Relaxed structures from a DFT study of a Si dangling bond (backed by three Si, a centre of the Pb family) near the interface of SiO2 on Si(110)

They can include metastable forms and reference structures, such as a clean host or a free molecule. Learned potentials proposed many of the starting structures, and made any amorphous part.

A reaction's end (H8NO73Si152, net moment 1 μB), relaxed in r2SCAN:
234
Lattice="10.8886 0 0 0 11.5491 0 -0.1241 0.8352 31.0585" pbc="T T T"
Si 1.525 4.094 0.537
Si 1.502 0.312 0.614
Si 7.927 2.154 0.624
Si 7.959 6.075 0.641
Si 2.868 6.044 0.68
Si 1.438 7.894 0.675
Si 2.725 9.864 0.706
Si 6.633 0.202 0.832
Si 2.908 2.195 0.766
Si 6.671 4.126 0.847
Si 8.074 9.919 0.81
Si 6.69 8.03 0.86
Si 9.504 2.191 2.429
Si 0.03 4.106 2.433
Si 9.52 6.031 2.448
Si 0.014 0.289 2.491
Si -0.005 7.948 2.552
Si 9.545 9.899 2.622
Si 4.072 6.032 2.697
Si 3.994 9.875 2.693
Si 5.348 0.24 2.761
Si 4.053 2.197 2.787
Si 5.4 4.109 2.781
Si 5.383 7.985 2.775
Si 8.185 2.183 4.447
Si 1.294 0.27 4.504
Si 1.288 4.115 4.472
Si 8.188 6.03 4.456
Si 1.299 7.952 4.53
Si 6.818 0.259 4.575
Si 2.637 2.194 4.615
Si 6.836 4.109 4.596
Si 2.655 6.032 4.556
Si 6.828 7.958 4.599
Si 2.636 9.885 4.579
Si 8.181 9.887 4.556
Si 9.501 2.184 6.415
Si 10.848 4.113 6.422
Si 9.497 6.038 6.424
Si 5.424 0.263 6.477
Si 10.854 0.261 6.451
Si 4.06 2.191 6.488
Si 5.433 4.11 6.488
Si 4.06 6.031 6.458
Si 5.424 7.956 6.491
Si 10.855 7.954 6.469
Si 4.057 9.886 6.469
Si 9.508 9.884 6.488
Si 8.136 2.186 8.349
Si 1.336 4.112 8.347
Si 1.345 0.261 8.371
Si 6.776 0.26 8.398
Si 2.7 2.189 8.398
Si 6.778 4.112 8.406
Si 2.705 6.032 8.383
Si 8.133 6.039 8.355
Si 1.347 7.959 8.385
Si 6.771 7.962 8.418
Si 2.708 9.885 8.402
Si 8.134 9.884 8.398
Si 4.062 2.188 10.313
Si 9.509 2.186 10.268
Si -0.031 4.114 10.268
Si 5.416 4.112 10.324
Si 4.065 6.041 10.308
Si 9.508 6.045 10.27
Si -0.016 7.961 10.312
Si 5.418 7.963 10.346
Si 4.063 9.888 10.334
Si 9.515 9.885 10.302
Si -0.022 11.808 10.294
Si 5.416 11.81 10.318
Si 2.683 2.189 12.212
Si 8.146 2.186 12.192
Si 1.335 4.128 12.191
Si 6.793 4.122 12.23
Si 2.705 6.045 12.225
Si 8.152 6.047 12.197
Si 1.337 7.968 12.249
Si 8.16 9.885 12.225
Si 1.335 11.807 12.224
Si 6.791 11.806 12.223
Si 6.786 7.976 12.267
Si 2.703 9.886 12.265
Si 4.089 2.185 14.092
Si 9.528 2.194 14.094
Si -0.022 4.122 14.112
Si 5.42 4.117 14.148
Si 4.094 6.069 14.129
Si 9.512 6.055 14.109
Si 5.423 11.815 14.14
Si -0.02 7.971 14.181
Si 5.425 7.991 14.207
Si 4.048 9.9 14.219
Si 9.508 9.888 14.157
Si -0.024 11.812 14.151
Si 1.459 4.121 15.945
Si 2.762 2.166 16.009
Si 8.227 2.207 16.033
Si 8.099 6.049 15.986
Si 2.727 6.073 16.028
Si 8.094 9.907 16.04
Si 6.797 11.855 16.042
Si 6.792 4.099 16.055
Si 1.319 11.838 16.089
Si 1.301 7.973 16.15
Si 6.726 7.989 16.183
Si 2.681 9.896 16.171
Si 9.506 5.943 17.822
Si 4.195 2.172 17.874
Si 9.646 2.34 17.936
Si 0.185 4.204 17.852
Si 5.463 4.14 18.019
Si 4.029 6.015 17.97
Si 10.682 7.97 18.001
Si 9.411 9.961 17.952
Si -0.056 11.812 18.017
Si 5.478 11.755 17.982
Si 5.321 7.94 18.146
Si 3.995 9.951 18.158
O 8.597 2.762 19.148
O 8.583 5.516 19.135
H 2.331 1.324 19.241
N 2.991 2.109 19.335
O 1.099 4.321 19.283
O 3.102 6.026 19.345
O 8.519 10.098 19.345
O 6.41 11.722 19.347
H 2.383 2.94 19.379
O 6.363 4.121 19.413
O 0.918 11.62 19.372
O 6.11 7.667 19.591
O 3.134 10.264 19.565
Si 7.955 4.139 19.718
Si 1.914 5.393 20.22
H 3.425 2.002 20.256
Si 0.231 7.931 20.285
Si 7.424 10.851 20.256
Si 1.762 10.625 20.362
O 0.981 6.567 20.797
O 1.014 9.271 20.786
H 9.796 7.952 20.931
Si 6.113 8.182 21.117
O 6.655 9.709 21.107
O 8.287 4.128 21.277
O 8.088 11.892 21.301
O 2.525 4.546 21.451
O 1.975 11.495 21.703
O 4.628 8.213 21.782
O 6.984 7.204 22.092
O 3.082 2.137 22.324
O 4.957 3.99 22.371
Si 3.361 3.73 22.545
Si 8.74 4.606 22.731
Si 7.705 0.837 22.793
O 6.603 2.016 22.789
O 9.196 6.167 22.801
Si 2.089 0.992 22.934
O 9.988 3.728 23.235
Si 8.106 7.275 23.279
O 0.718 1.697 23.416
Si 6.095 3.419 23.398
Si 4.449 8.338 23.39
O 8.421 8.87 23.441
O 9.039 1.29 23.555
O 7.385 4.372 23.613
O 7.024 11.17 23.577
O 3.209 9.29 23.753
Si 10.219 2.3 23.968
O 4.116 6.863 23.997
O 5.824 8.926 24.027
O 2.929 4.052 24.071
Si 7.233 9.713 24.198
O 2.721 11.792 24.221
O 0.798 10.127 24.579
H 0.345 9.289 24.695
Si 2.398 10.283 24.746
O 5.342 3.277 24.834
O 7.83 6.85 24.837
Si 3.898 3.801 25.366
Si 3.609 6.706 25.535
O 10.136 2.54 25.572
O 2.005 6.96 25.624
O 7.603 9.917 25.756
O 10.291 7.168 25.912
O 9.085 4.886 26.119
O 4.006 5.241 26.102
Si 8.814 6.481 26.079
H 6.723 0.712 26.287
O 3.259 2.678 26.31
O 2.861 10.033 26.279
O 4.369 7.86 26.355
Si 9.467 3.442 26.745
Si 0.81 7.029 26.714
Si 6.785 10.888 26.785
O 5.306 10.298 26.936
Si 4.074 9.29 27.06
O 8.127 2.8 27.398
O 8.134 7.039 27.428
O 1.365 1.297 27.572
Si 2.644 2.265 27.739
O 0.885 5.74 27.654
O 1.029 8.295 27.678
O 10.477 3.58 28.004
O 7.479 10.843 28.241
O 9.86 12.011 28.347
O 2.178 3.617 28.503
O 9.696 9.408 28.492
O 3.736 1.462 28.624
Si 0.798 4.456 28.612
O 3.863 8.909 28.619
O 7.36 4.948 28.688
O 5.92 2.825 28.836
Si 7.44 3.35 28.765
Si 7.405 6.546 28.78
O 5.898 7.143 28.848
Si 0.537 12.111 28.751
Si 0.369 9.168 28.854
O 1.118 10.604 28.912
Si 8.936 10.785 28.891
Si 4.755 7.995 29.628
Si 4.804 2.04 29.693
O 8.293 2.911 30.082
O 8.285 6.972 30.084
O 0.672 1.323 30.174
O 0.561 4.872 30.153
O 0.486 8.492 30.311
O 3.75 6.999 30.417
O 5.534 0.877 30.542
O 8.862 10.862 30.496
O 5.517 8.991 30.642
H 3.538 10.698 30.618
O 4.005 3.021 30.699
H 5.59 5.025 30.77

A reaction's end (H8NO73Si152, net moment 1 μB), relaxed in r2SCAN:
234
Lattice="10.8886 0 0 0 11.5491 0 -0.1241 0.8352 31.0585" pbc="T T T"
Si 1.525 4.101 0.52
Si 1.501 0.315 0.602
Si 7.928 2.157 0.617
Si 7.962 6.081 0.632
Si 2.869 6.049 0.669
Si 1.435 7.898 0.664
Si 2.725 9.867 0.693
Si 6.63 0.207 0.823
Si 2.905 2.2 0.753
Si 6.673 4.132 0.837
Si 6.691 8.035 0.85
Si 8.072 9.925 0.798
Si 9.505 2.198 2.421
Si 0.032 4.114 2.421
Si 9.522 6.038 2.441
Si 0.015 0.297 2.483
Si -0.003 7.956 2.544
Si 9.545 9.907 2.61
Si 4.072 6.041 2.687
Si 3.993 9.882 2.681
Si 5.345 0.248 2.751
Si 4.05 2.206 2.776
Si 5.4 4.118 2.77
Si 5.384 7.993 2.766
Si 8.185 2.193 4.437
Si 8.189 6.039 4.447
Si 1.295 0.28 4.497
Si 1.288 4.124 4.461
Si 2.655 6.041 4.546
Si 1.299 7.962 4.522
Si 8.182 9.898 4.544
Si 6.817 0.269 4.562
Si 2.637 2.204 4.608
Si 6.835 4.118 4.585
Si 6.83 7.968 4.588
Si 2.637 9.895 4.569
Si 10.855 0.272 6.445
Si 9.499 2.193 6.406
Si 10.849 4.123 6.413
Si 4.058 6.04 6.449
Si 9.496 6.047 6.417
Si 5.424 0.274 6.465
Si 4.057 2.2 6.484
Si 5.433 4.119 6.477
Si 5.426 7.967 6.48
Si 10.855 7.965 6.461
Si 4.056 9.895 6.458
Si 9.506 9.895 6.479
Si 8.135 2.194 8.34
Si 1.336 4.119 8.342
Si 8.131 6.047 8.349
Si 1.344 0.27 8.37
Si 6.773 0.27 8.388
Si 2.701 2.197 8.401
Si 6.776 4.119 8.399
Si 2.704 6.041 8.374
Si 1.345 7.967 8.378
Si 6.769 7.969 8.411
Si 2.706 9.893 8.393
Si 8.132 9.894 8.389
Si 4.053 2.194 10.327
Si 9.502 2.191 10.264
Si -0.029 4.121 10.266
Si 5.417 4.118 10.319
Si 4.057 6.043 10.304
Si 9.502 6.049 10.268
Si -0.019 7.969 10.305
Si 5.416 7.969 10.34
Si 4.055 9.892 10.33
Si 9.508 9.89 10.3
Si -0.021 11.817 10.297
Si 5.414 11.817 10.309
Si 2.683 2.193 12.242
Si 8.14 2.188 12.189
Si 1.327 4.123 12.197
Si 6.789 4.123 12.227
Si 2.692 6.047 12.218
Si 8.149 6.049 12.198
Si 1.334 7.97 12.245
Si 8.153 9.887 12.223
Si 1.326 11.812 12.241
Si 6.786 11.804 12.216
Si 6.782 7.974 12.266
Si 2.692 9.893 12.259
Si 4.079 2.19 14.139
Si 9.51 2.183 14.098
Si -0.028 4.109 14.12
Si 5.412 4.125 14.137
Si 4.072 6.066 14.126
Si 9.509 6.054 14.115
Si 5.405 11.811 14.121
Si -0.014 7.967 14.184
Si 5.413 7.987 14.201
Si 4.03 9.894 14.209
Si 9.501 9.873 14.153
Si -0.032 11.803 14.172
Si 8.15 2.197 15.999
Si 1.454 4.072 15.951
Si 6.779 4.125 16.042
Si 2.7 6.044 16.024
Si 8.099 6.062 15.99
Si 8.087 9.896 16.033
Si 6.782 11.825 16.013
Si 2.789 2.138 16.092
Si 1.328 11.829 16.099
Si 1.305 7.956 16.155
Si 6.701 7.978 16.192
Si 2.674 9.885 16.17
Si 0.14 4.158 17.832
Si 9.521 5.962 17.826
Si 9.523 2.331 17.899
Si 9.459 9.96 17.916
Si 4.181 2.15 18.034
Si 5.445 4.125 17.989
Si 3.993 5.975 17.972
Si 10.732 7.981 18.045
Si 5.489 11.766 17.958
Si 0.3 0.648 18.211
Si 5.265 7.923 18.156
Si 3.987 9.969 18.161
H 1.26 1.719 18.599
O 8.519 2.793 19.123
O 8.596 5.546 19.137
O 1 4.235 19.267
O 3.031 5.93 19.317
O 8.63 10.199 19.314
O 6.443 11.692 19.308
O 6.338 4.206 19.39
O 0.584 11.117 19.444
N 3.385 1.957 19.547
O 3.106 10.268 19.537
O 6.091 7.646 19.579
Si 7.92 4.184 19.707
H 2.593 2.515 19.823
Si 1.856 5.262 20.194
Si 7.477 10.867 20.227
H 3.93 1.68 20.35
Si 0.311 7.879 20.352
Si 1.752 10.517 20.404
O 0.913 6.428 20.785
O 1.255 9.068 20.931
H 9.864 8.004 20.968
O 6.748 9.679 21.05
Si 6.138 8.181 21.098
O 8.261 4.147 21.263
O 8.092 11.914 21.293
O 2.463 4.444 21.441
O 1.909 11.467 21.7
O 4.658 8.254 21.773
O 6.99 7.197 22.084
O 3.091 2.072 22.429
O 4.926 3.97 22.354
Si 3.335 3.672 22.535
Si 8.716 4.603 22.722
Si 7.684 0.834 22.786
O 6.587 2.013 22.778
O 9.192 6.158 22.809
Si 2.045 0.947 22.941
O 9.948 3.707 23.227
Si 8.105 7.272 23.277
O 0.674 1.672 23.4
Si 6.068 3.416 23.379
Si 4.461 8.335 23.38
O 8.424 8.866 23.442
O 6.993 11.152 23.538
O 8.998 1.273 23.59
O 7.354 4.378 23.597
O 3.214 9.271 23.754
Si 10.19 2.284 23.964
O 4.129 6.857 23.981
O 5.832 8.91 24.038
O 2.914 4.069 24.056
Si 7.232 9.713 24.188
O 2.625 11.738 24.248
H 0.361 9.122 24.608
O 0.766 9.992 24.6
Si 2.358 10.219 24.75
O 5.325 3.272 24.822
O 7.826 6.85 24.838
Si 3.88 3.801 25.343
Si 3.615 6.7 25.517
O 10.134 2.537 25.57
O 2.012 6.975 25.613
O 7.604 9.944 25.743
O 10.296 7.158 25.9
O 9.079 4.883 26.118
O 3.994 5.235 26.093
Si 8.816 6.478 26.07
H 6.686 0.724 26.28
O 3.243 2.679 26.296
O 2.844 9.995 26.284
O 4.382 7.842 26.352
Si 9.466 3.438 26.738
Si 0.816 7.025 26.7
Si 6.769 10.899 26.771
O 5.299 10.288 26.93
Si 4.073 9.272 27.049
O 8.127 2.797 27.395
O 8.146 7.04 27.425
O 1.366 1.288 27.568
O 0.901 5.723 27.626
Si 2.643 2.26 27.724
O 1.016 8.275 27.69
O 10.473 3.578 28.002
O 7.47 10.859 28.228
O 9.857 12.012 28.337
O 2.175 3.604 28.507
O 9.682 9.409 28.486
O 3.74 1.464 28.612
Si 0.801 4.452 28.596
O 3.864 8.897 28.612
O 7.374 4.95 28.696
Si 0.534 12.106 28.742
O 5.923 2.834 28.838
Si 7.446 3.351 28.76
Si 7.418 6.548 28.775
Si 0.354 9.163 28.848
O 5.91 7.14 28.851
O 1.108 10.598 28.911
Si 8.926 10.79 28.875
Si 4.761 7.992 29.62
Si 4.804 2.043 29.682
O 8.297 2.907 30.08
O 0.564 4.884 30.137
O 8.296 6.978 30.081
O 0.665 1.319 30.168
O 0.466 8.498 30.314
O 3.76 6.996 30.417
O 5.532 0.88 30.536
O 8.853 10.871 30.482
O 5.516 8.993 30.637
H 3.54 10.701 30.607
O 4.007 3.022 30.694
H 5.59 5.028 30.763

A reaction's end (H8NO73Si152, net moment 1 μB), relaxed in r2SCAN:
234
Lattice="10.8886 0 0 0 11.5491 0 -0.1241 0.8352 31.0585" pbc="T T T"
Si 1.525 4.094 0.539
Si 1.502 0.313 0.615
Si 7.927 2.154 0.624
Si 7.959 6.075 0.641
Si 2.868 6.044 0.68
Si 1.438 7.894 0.673
Si 2.725 9.864 0.706
Si 6.632 0.202 0.832
Si 2.908 2.196 0.768
Si 6.671 4.127 0.847
Si 8.073 9.919 0.811
Si 6.689 8.03 0.861
Si 9.504 2.191 2.43
Si 0.03 4.106 2.434
Si 9.52 6.031 2.448
Si 0.014 0.289 2.492
Si -0.005 7.949 2.55
Si 9.544 9.9 2.622
Si 4.072 6.032 2.697
Si 3.994 9.875 2.693
Si 5.348 0.239 2.761
Si 4.053 2.197 2.788
Si 5.4 4.109 2.781
Si 5.383 7.985 2.776
Si 8.185 2.183 4.448
Si 1.295 0.27 4.504
Si 1.288 4.115 4.472
Si 8.188 6.03 4.456
Si 1.299 7.952 4.529
Si 6.818 0.259 4.575
Si 2.637 2.194 4.615
Si 6.836 4.108 4.596
Si 2.655 6.032 4.556
Si 6.828 7.958 4.599
Si 2.636 9.885 4.579
Si 8.181 9.887 4.556
Si 9.501 2.183 6.415
Si 10.848 4.113 6.422
Si 9.497 6.038 6.424
Si 5.424 0.262 6.477
Si 10.854 0.26 6.452
Si 4.06 2.191 6.488
Si 5.433 4.11 6.488
Si 4.06 6.03 6.458
Si 5.424 7.956 6.491
Si 10.855 7.954 6.469
Si 4.057 9.886 6.469
Si 9.508 9.883 6.488
Si 8.136 2.185 8.349
Si 1.337 4.112 8.347
Si 1.345 0.26 8.371
Si 6.776 0.26 8.398
Si 2.7 2.188 8.398
Si 6.779 4.111 8.406
Si 2.705 6.032 8.383
Si 8.133 6.039 8.355
Si 1.347 7.959 8.384
Si 6.771 7.962 8.417
Si 2.708 9.885 8.402
Si 8.135 9.883 8.397
Si 4.062 2.188 10.313
Si 9.509 2.185 10.268
Si -0.031 4.114 10.268
Si 5.416 4.111 10.323
Si 4.066 6.04 10.308
Si 9.509 6.045 10.269
Si -0.016 7.961 10.312
Si 5.418 7.963 10.346
Si 4.063 9.887 10.334
Si 9.515 9.884 10.302
Si -0.022 11.808 10.294
Si 5.416 11.81 10.318
Si 2.683 2.189 12.212
Si 8.146 2.186 12.192
Si 1.336 4.127 12.191
Si 6.793 4.122 12.23
Si 2.705 6.045 12.225
Si 8.152 6.047 12.196
Si 1.337 7.968 12.248
Si 8.16 9.885 12.225
Si 1.335 11.807 12.224
Si 6.791 11.806 12.223
Si 6.786 7.976 12.267
Si 2.703 9.886 12.265
Si 4.089 2.185 14.092
Si 9.528 2.195 14.093
Si -0.021 4.122 14.112
Si 5.42 4.117 14.147
Si 4.094 6.069 14.128
Si 9.512 6.056 14.109
Si 5.423 11.815 14.14
Si -0.019 7.972 14.18
Si 5.426 7.992 14.206
Si 4.048 9.9 14.219
Si 9.508 9.888 14.157
Si -0.024 11.812 14.151
Si 1.459 4.121 15.944
Si 2.763 2.166 16.009
Si 8.227 2.207 16.033
Si 8.099 6.049 15.985
Si 2.727 6.074 16.027
Si 8.094 9.907 16.039
Si 6.797 11.855 16.042
Si 6.792 4.099 16.054
Si 1.302 7.973 16.15
Si 1.32 11.838 16.089
Si 6.726 7.99 16.182
Si 2.681 9.897 16.171
Si 9.506 5.943 17.821
Si 4.195 2.172 17.874
Si 9.646 2.34 17.936
Si 0.185 4.204 17.852
Si 5.463 4.141 18.017
Si 4.029 6.016 17.969
Si 10.682 7.971 18
Si 9.411 9.962 17.951
Si -0.056 11.813 18.017
Si 5.478 11.755 17.982
Si 5.321 7.941 18.145
Si 3.995 9.951 18.158
O 8.597 2.763 19.148
O 8.583 5.516 19.134
H 2.331 1.324 19.242
N 2.991 2.109 19.335
O 1.1 4.321 19.282
O 3.103 6.027 19.344
O 8.519 10.098 19.344
O 6.41 11.723 19.346
H 2.383 2.941 19.379
O 6.363 4.122 19.412
O 0.918 11.62 19.372
O 6.109 7.667 19.591
O 3.134 10.264 19.564
Si 7.955 4.14 19.718
Si 1.915 5.393 20.219
H 3.424 2.004 20.257
Si 0.231 7.931 20.284
Si 7.425 10.851 20.255
Si 1.762 10.625 20.362
O 0.982 6.567 20.796
O 1.013 9.272 20.786
H 9.796 7.952 20.931
Si 6.114 8.182 21.117
O 6.655 9.709 21.107
O 8.284 4.129 21.277
O 8.089 11.891 21.301
O 2.526 4.547 21.451
O 1.975 11.494 21.703
O 4.629 8.213 21.784
O 6.986 7.204 22.091
O 3.08 2.137 22.323
O 4.957 3.989 22.371
Si 3.361 3.73 22.545
Si 8.739 4.605 22.731
Si 7.705 0.835 22.793
O 6.603 2.014 22.788
O 9.196 6.165 22.802
Si 2.088 0.991 22.934
O 9.987 3.726 23.233
Si 8.107 7.275 23.279
O 0.717 1.696 23.416
Si 6.095 3.416 23.398
Si 4.45 8.337 23.392
O 8.423 8.869 23.441
O 9.038 1.288 23.556
O 7.385 4.37 23.614
O 7.023 11.168 23.575
O 3.212 9.291 23.756
Si 10.218 2.299 23.968
O 4.116 6.863 23.998
O 5.826 8.923 24.03
O 2.929 4.051 24.071
Si 7.235 9.712 24.199
O 2.721 11.793 24.221
O 0.8 10.125 24.581
H 0.348 9.287 24.695
Si 2.4 10.284 24.747
O 5.341 3.274 24.833
O 7.829 6.85 24.837
Si 3.899 3.8 25.366
Si 3.607 6.704 25.535
O 10.135 2.54 25.572
O 2.003 6.954 25.625
O 7.607 9.918 25.756
O 10.29 7.169 25.912
O 9.085 4.887 26.118
O 4.007 5.24 26.102
Si 8.813 6.482 26.079
H 6.721 0.711 26.287
O 3.258 2.677 26.31
O 2.863 10.036 26.281
O 4.366 7.859 26.357
Si 9.467 3.442 26.745
Si 0.809 7.031 26.715
Si 6.786 10.887 26.785
O 5.309 10.293 26.936
Si 4.074 9.289 27.061
O 8.127 2.8 27.397
O 8.133 7.04 27.427
O 1.363 1.3 27.573
Si 2.643 2.267 27.739
O 0.88 5.746 27.662
O 1.03 8.301 27.673
O 10.477 3.58 28.003
O 7.48 10.844 28.242
O 9.859 12.012 28.349
O 2.177 3.621 28.501
O 9.696 9.409 28.491
O 3.734 1.464 28.625
Si 0.796 4.457 28.613
O 3.863 8.91 28.62
O 7.36 4.949 28.688
O 5.919 2.826 28.836
Si 7.44 3.35 28.765
Si 7.405 6.547 28.781
O 5.897 7.143 28.848
Si 0.537 12.114 28.752
Si 0.371 9.17 28.852
O 1.118 10.607 28.912
Si 8.937 10.785 28.892
Si 4.755 7.995 29.629
Si 4.804 2.042 29.694
O 8.293 2.911 30.082
O 8.285 6.973 30.084
O 0.671 1.325 30.175
O 0.558 4.868 30.156
O 0.489 8.492 30.308
O 3.75 6.998 30.417
O 5.533 0.878 30.542
O 8.862 10.862 30.496
O 5.516 8.991 30.643
H 3.538 10.699 30.618
O 4.005 3.023 30.7
H 5.591 5.025 30.77

A reaction's end (H8NO73Si152, net moment 1 μB), relaxed in r2SCAN:
234
Lattice="10.8886 0 0 0 11.5491 0 -0.1241 0.8352 31.0585" pbc="T T T"
Si 1.529 4.098 0.529
Si 1.506 0.316 0.607
Si 7.929 2.157 0.623
Si 7.962 6.082 0.636
Si 2.872 6.047 0.675
Si 1.442 7.897 0.664
Si 2.728 9.868 0.699
Si 6.63 0.207 0.825
Si 2.91 2.199 0.761
Si 6.676 4.132 0.843
Si 8.075 9.926 0.799
Si 6.691 8.036 0.852
Si 9.506 2.197 2.428
Si 0.033 4.113 2.426
Si 9.523 6.038 2.445
Si 0.016 0.295 2.486
Si -0.002 7.956 2.543
Si 9.545 9.906 2.614
Si 4.075 6.039 2.693
Si 3.995 9.882 2.688
Si 5.35 0.246 2.756
Si 4.056 2.205 2.782
Si 5.405 4.117 2.779
Si 5.386 7.993 2.77
Si 8.188 2.192 4.446
Si 1.296 0.278 4.501
Si 1.29 4.123 4.467
Si 8.191 6.038 4.454
Si 1.3 7.96 4.525
Si 8.184 9.896 4.55
Si 6.82 0.266 4.57
Si 2.639 2.202 4.611
Si 6.839 4.117 4.595
Si 2.657 6.04 4.551
Si 6.831 7.967 4.594
Si 2.638 9.893 4.575
Si 9.5 2.191 6.416
Si 10.851 4.121 6.419
Si 9.497 6.045 6.426
Si 5.426 0.271 6.472
Si 10.857 0.27 6.451
Si 4.059 2.198 6.486
Si 5.435 4.117 6.488
Si 4.06 6.037 6.454
Si 5.427 7.964 6.486
Si 10.857 7.963 6.467
Si 4.057 9.893 6.465
Si 9.508 9.892 6.484
Si 1.337 4.117 8.347
Si 1.345 0.268 8.375
Si 6.773 0.267 8.398
Si 2.703 2.195 8.4
Si 8.136 2.192 8.351
Si 6.777 4.117 8.414
Si 2.707 6.039 8.38
Si 8.132 6.045 8.36
Si 1.347 7.963 8.384
Si 6.77 7.967 8.417
Si 2.707 9.89 8.4
Si 8.133 9.89 8.394
Si 4.054 2.192 10.324
Si 9.504 2.189 10.274
Si -0.029 4.119 10.271
Si 5.419 4.116 10.338
Si 4.059 6.04 10.31
Si 9.502 6.046 10.281
Si -0.015 7.964 10.313
Si 5.418 7.967 10.347
Si 4.054 9.889 10.339
Si 9.511 9.886 10.302
Si -0.021 11.814 10.302
Si 5.414 11.814 10.32
Si 2.678 2.189 12.229
Si 8.143 2.187 12.203
Si 1.325 4.122 12.201
Si 2.696 6.041 12.226
Si 8.147 6.045 12.214
Si 8.158 9.887 12.224
Si 1.324 11.808 12.246
Si 6.791 11.803 12.226
Si 6.788 4.118 12.255
Si 1.332 7.963 12.259
Si 6.787 7.974 12.27
Si 2.693 9.89 12.271
Si 4.082 2.177 14.11
Si 9.508 2.187 14.115
Si -0.032 4.115 14.125
Si 9.485 6.044 14.146
Si 4.084 6.057 14.128
Si 5.423 11.811 14.141
Si 5.421 4.106 14.18
Si -0.031 7.963 14.193
Si 5.417 7.979 14.202
Si 4.044 9.893 14.216
Si 9.498 9.879 14.157
Si -0.029 11.807 14.182
Si 1.474 4.104 15.937
Si 2.775 2.155 16.036
Si 8.061 6.016 16.033
Si 2.713 6.076 16.016
Si 8.069 9.871 16.025
Si 6.798 11.828 16.044
Si 8.197 2.193 16.055
Si 6.735 4.068 16.132
Si 1.33 11.837 16.12
Si 1.298 7.973 16.154
Si 6.701 7.964 16.186
Si 2.681 9.892 16.167
Si 0.195 4.182 17.833
Si 9.539 5.944 17.828
Si 9.662 2.311 17.932
Si 9.394 9.941 17.924
Si 4.071 2.059 18.002
Si 3.99 6.059 17.972
Si 10.702 7.976 18.022
Si -0.063 11.777 18.042
Si 5.486 11.755 17.983
Si 5.353 4.133 18.185
Si 5.295 7.959 18.154
Si 3.978 9.966 18.166
O 8.66 2.754 19.167
H 4.171 3.874 19.183
O 8.699 5.519 19.191
N 2.963 1.768 19.291
O 1.064 4.291 19.264
O 2.976 6.123 19.281
O 8.518 10.075 19.325
O 6.425 11.702 19.34
H 2.209 2.43 19.43
O 6.466 4.163 19.405
O 3.088 10.228 19.538
O 0.701 11.427 19.456
O 6.104 7.666 19.584
Si 8.036 4.141 19.734
H 3.357 1.543 20.196
Si 1.884 5.359 20.19
Si 7.44 10.836 20.25
Si 0.257 7.911 20.328
Si 1.74 10.598 20.377
O 0.911 6.491 20.805
H 9.804 7.986 20.937
O 1.111 9.185 20.862
Si 6.119 8.176 21.114
O 6.674 9.696 21.107
O 8.352 4.098 21.294
O 8.107 11.876 21.292
O 2.547 4.546 21.413
O 1.965 11.468 21.718
O 4.635 8.215 21.778
O 6.987 7.194 22.089
O 3.088 2.117 22.341
O 4.972 3.979 22.342
Si 3.373 3.709 22.497
Si 8.765 4.599 22.749
Si 7.718 0.833 22.779
O 6.615 2.007 22.769
O 9.204 6.165 22.813
Si 2.092 0.978 22.932
O 10.012 3.74 23.284
Si 8.105 7.267 23.279
O 0.723 1.684 23.429
Si 6.102 3.411 23.373
Si 4.453 8.338 23.384
O 8.424 8.86 23.446
O 9.045 1.298 23.547
O 7.392 4.364 23.604
O 7.04 11.169 23.57
O 3.208 9.277 23.755
Si 10.23 2.292 23.978
O 2.945 4.064 24.027
O 4.129 6.862 23.992
O 5.824 8.931 24.026
Si 7.237 9.712 24.193
O 2.717 11.781 24.23
H 0.37 9.24 24.59
O 0.796 10.1 24.597
Si 2.397 10.272 24.743
O 5.346 3.268 24.811
O 7.824 6.842 24.84
Si 3.898 3.798 25.324
Si 3.613 6.697 25.523
O 10.137 2.516 25.587
O 2.009 6.959 25.616
O 7.603 9.918 25.754
O 10.292 7.159 25.903
O 9.086 4.878 26.122
O 4.004 5.23 26.084
Si 8.816 6.473 26.072
H 6.7 0.709 26.28
O 3.251 2.681 26.28
O 2.867 10.025 26.279
O 4.371 7.844 26.36
Si 9.472 3.433 26.745
Si 0.813 7.03 26.701
Si 6.781 10.886 26.78
O 5.312 10.279 26.956
Si 4.075 9.277 27.057
O 8.132 2.797 27.406
O 8.145 7.037 27.427
O 1.375 1.298 27.565
O 0.887 5.744 27.649
Si 2.652 2.272 27.712
O 1.026 8.294 27.671
O 10.48 3.578 28.006
O 7.485 10.86 28.235
O 9.869 12.018 28.345
O 2.185 3.62 28.489
O 9.697 9.415 28.491
O 3.748 1.476 28.604
Si 0.805 4.457 28.6
O 3.857 8.897 28.619
O 7.378 4.952 28.707
Si 0.547 12.114 28.742
O 5.929 2.838 28.847
Si 7.452 3.353 28.769
Si 7.418 6.551 28.779
Si 0.372 9.17 28.843
O 5.909 7.142 28.853
O 1.123 10.606 28.91
Si 8.941 10.794 28.882
Si 4.759 7.993 29.623
Si 4.805 2.048 29.683
O 8.303 2.909 30.088
O 0.572 4.872 30.145
O 8.295 6.984 30.085
O 0.681 1.326 30.168
O 0.489 8.496 30.305
O 3.762 6.993 30.421
O 5.529 0.883 30.539
O 8.864 10.873 30.49
O 5.514 8.993 30.64
H 3.545 10.704 30.615
O 4.004 3.024 30.695
H 5.589 5.027 30.773
